Relaxed crystal structures

MgSn2As2 (R-3m), relaxed in r2SCAN:
{"group": "R-3m", "cell": {"a": 4.059, "c": 25.347}, "sites": [["Mg", "3a", 0, 0, 0], ["As", "6c", 0, 0, 0.3968], ["Sn", "6c", 0, 0, 0.2118]]}

BaNi2Sn2 (I4/mmm), relaxed in r2SCAN:
{"group": "I4/mmm", "cell": {"a": 4.553, "c": 11.288}, "sites": [["Ba", "2a", 0, 0, 0], ["Ni", "4d", 0, 0.5, 0.25], ["Sn", "4e", 0, 0, 0.3468]]}

LiSn2As2 (P-3m1), relaxed in r2SCAN:
{"group": "P-3m1", "cell": {"a": 3.949, "c": 9.22}, "sites": [["Li", "1a", 0, 0, 0], ["As", "2d", "1/3", "2/3", 0.1866], ["Sn", "2d", "2/3", "1/3", 0.341]]}

LiSn2As2 (R-3m), relaxed in r2SCAN:
{"group": "R-3m", "cell": {"a": 3.988, "c": 26.067}, "sites": [["Li", "3a", 0, 0, 0], ["As", "6c", 0, 0, 0.399], ["Sn", "6c", 0, 0, 0.1194]]}

CuSn2As2 (R-3m), relaxed in r2SCAN:
{"group": "R-3m", "cell": {"a": 4.008, "c": 24.438}, "sites": [["Cu", "3a", 0, 0, 0], ["As", "6c", 0, 0, 0.3885], ["Sn", "6c", 0, 0, 0.1158]]}

NaSn2As2 (R-3m), relaxed in r2SCAN:
{"group": "R-3m", "cell": {"a": 4.029, "c": 27.707}, "sites": [["Na", "3a", 0, 0, 0], ["As", "6c", 0, 0, 0.4067], ["Sn", "6c", 0, 0, 0.2112]]}

AuSn2As2 (R-3m), relaxed in r2SCAN:
{"group": "R-3m", "cell": {"a": 4.077, "c": 25.413}, "sites": [["Au", "3a", 0, 0, 0], ["As", "6c", 0, 0, 0.3944], ["Sn", "6c", 0, 0, 0.1185]]}

AgSn2As2 (R-3m), relaxed in r2SCAN:
{"group": "R-3m", "cell": {"a": 4.039, "c": 26.102}, "sites": [["Ag", "3a", 0, 0, 0], ["As", "6c", 0, 0, 0.3984], ["Sn", "6c", 0, 0, 0.1191]]}
